Relaxed crystal structures

La4Cu3MoO12 (Pmmn), relaxed in r2SCAN:
{"group": "Pmmn", "origin": 2, "cell": {"a": 7.944, "b": 10.903, "c": 6.902}, "sites": [["La", "4c", 0, 0, 0], ["La", "4e", 0.25, 0.5014, 0.4896], ["Cu", "2a", 0.25, 0.25, 0.2063], ["Cu", "4f", 0.0406, 0.25, 0.6438], ["Mo", "2b", 0.25, 0.75, 0.8304], ["O", "2a", 0.25, 0.25, 0.4902], ["O", "2b", 0.25, 0.75, 0.5682], ["O", "4e", 0.25, 0.0844, 0.1645], ["O", "4e", 0.25, 0.5755, 0.8328], ["O", "4f", 0.5508, 0.25, 0.0406], ["O", "8g", 0.0038, 0.0849, 0.6686]]}

La4Cu3ReO12 (Pmmn), relaxed in r2SCAN:
{"group": "Pmmn", "origin": 2, "cell": {"a": 8.011, "b": 10.897, "c": 6.911}, "sites": [["La", "4c", 0, 0, 0], ["La", "4e", 0.25, 0.4873, 0.4812], ["Cu", "2a", 0.25, 0.25, 0.194], ["Cu", "4f", 0.0357, 0.25, 0.6463], ["Re", "2b", 0.25, 0.75, 0.8197], ["O", "2a", 0.25, 0.25, 0.4911], ["O", "2b", 0.25, 0.75, 0.5644], ["O", "4e", 0.25, 0.0822, 0.1518], ["O", "4e", 0.25, 0.5799, 0.826], ["O", "4f", 0.5558, 0.25, 0.0537], ["O", "8g", 0.0005, 0.0826, 0.6719]]}

La4Cu3ReO12 (P63/mmc), relaxed in r2SCAN:
{"group": "P6_3/mmc", "cell": {"a": 7.996, "c": 10.905}, "sites": [["La", "2a", 0, 0, 0], ["La", "6g", 0.5, 0, 0], ["Re", "2d", "2/3", "1/3", 0.25], ["Cu", "6h", 0.1441, 0.2882, 0.25], ["O", "2b", 0, 0, 0.25], ["O", "6h", 0.5384, 0.0768, 0.25], ["O", "4f", "2/3", "1/3", 0.0796], ["O", "12k", 0.1709, 0.3418, 0.0826]]}

Nd4Cu3ReO12 (Pmmn), relaxed in r2SCAN:
{"group": "Pmmn", "origin": 2, "cell": {"a": 7.814, "b": 10.975, "c": 6.738}, "sites": [["Nd", "4c", 0, 0, 0], ["Nd", "4e", 0.25, 0.0204, 0.4822], ["Cu", "2a", 0.25, 0.25, 0.1847], ["Cu", "4f", 0.027, 0.25, 0.6484], ["Re", "2b", 0.25, 0.75, 0.8178], ["O", "2a", 0.25, 0.25, 0.492], ["O", "2b", 0.25, 0.75, 0.5568], ["O", "4e", 0.25, 0.0833, 0.1492], ["O", "4e", 0.25, 0.5805, 0.8252], ["O", "4f", 0.551, 0.25, 0.0515], ["O", "8g", 0.0029, 0.5828, 0.3293]]}

KCu3Si4O12 (C2/m), relaxed in r2SCAN:
{"group": "C2/m", "cell": {"a": 5.219, "b": 9.063, "c": 10.154, "beta": 99.37}, "sites": [["K", "2b", 0, 0.5, 0], ["Cu", "2c", 0, 0, 0.5], ["Cu", "4h", 0, 0.3462, 0.5], ["Si", "8j", 0.0746, 0.1692, 0.2265], ["O", "4i", 0.0592, 0, 0.169], ["O", "8j", 0.3034, 0.2503, 0.1597], ["O", "8j", 0.1257, 0.1787, 0.3855], ["O", "4i", 0.1491, 0.5, 0.4044]]}

CsCu3Si4O12 (C2/m), relaxed in r2SCAN:
{"group": "C2/m", "cell": {"a": 5.226, "b": 9.084, "c": 10.846, "beta": 98.95}, "sites": [["Cs", "2a", 0, 0, 0], ["Cu", "2d", 0, 0.5, 0.5], ["Cu", "4h", 0, 0.1537, 0.5], ["Si", "8j", 0.0783, 0.3308, 0.2443], ["O", "4i", 0.1511, 0, 0.4114], ["O", "4i", 0.4372, 0, 0.8093], ["O", "8j", 0.1273, 0.3211, 0.3928], ["O", "8j", 0.1916, 0.25, 0.8185]]}

YCu3Ga4O12 (C2/m), relaxed in r2SCAN:
{"group": "C2/m", "cell": {"a": 5.226, "b": 9.135, "c": 9.887, "beta": 100.49}, "sites": [["Y", "2b", 0, 0.5, 0], ["Cu", "2c", 0, 0, 0.5], ["Cu", "4h", 0, 0.3404, 0.5], ["Ga", "8j", 0.0716, 0.166, 0.2053], ["O", "4i", 0.8975, 0, 0.1386], ["O", "8j", 0.3763, 0.1745, 0.1396], ["O", "8j", 0.132, 0.1662, 0.397], ["O", "4i", 0.1308, 0.5, 0.4016]]}

YCu3Ga4O12 (Im-3), relaxed in r2SCAN:
{"group": "Im-3", "cell": {"a": 7.289}, "sites": [["Y", "2a", 0, 0, 0], ["Cu", "6b", 0, 0.5, 0.5], ["Ga", "8c", 0.25, 0.25, 0.25], ["O", "24g", 0, 0.1676, 0.3083]]}

TlCu3Ga4O12 (C2/m), relaxed in r2SCAN:
{"group": "C2/m", "cell": {"a": 5.23, "b": 9.148, "c": 9.793, "beta": 100.68}, "sites": [["Tl", "2b", 0, 0.5, 0], ["Cu", "2c", 0, 0, 0.5], ["Cu", "4h", 0, 0.3404, 0.5], ["Ga", "8j", 0.07, 0.166, 0.2022], ["O", "4i", 0.8947, 0, 0.1374], ["O", "8j", 0.3761, 0.1737, 0.1384], ["O", "8j", 0.1313, 0.1662, 0.3959], ["O", "4i", 0.1305, 0.5, 0.4011]]}

LaCu3Ga4O12 (C2/m), relaxed in r2SCAN:
{"group": "C2/m", "cell": {"a": 5.262, "b": 9.218, "c": 10.225, "beta": 100.18}, "sites": [["La", "2b", 0, 0.5, 0], ["Cu", "2c", 0, 0, 0.5], ["Cu", "4h", 0, 0.3407, 0.5], ["Ga", "8j", 0.0767, 0.1657, 0.2166], ["O", "4i", 0.9158, 0, 0.1484], ["O", "8j", 0.375, 0.1811, 0.1501], ["O", "8j", 0.1338, 0.1659, 0.4018], ["O", "4i", 0.1316, 0.5, 0.4053]]}
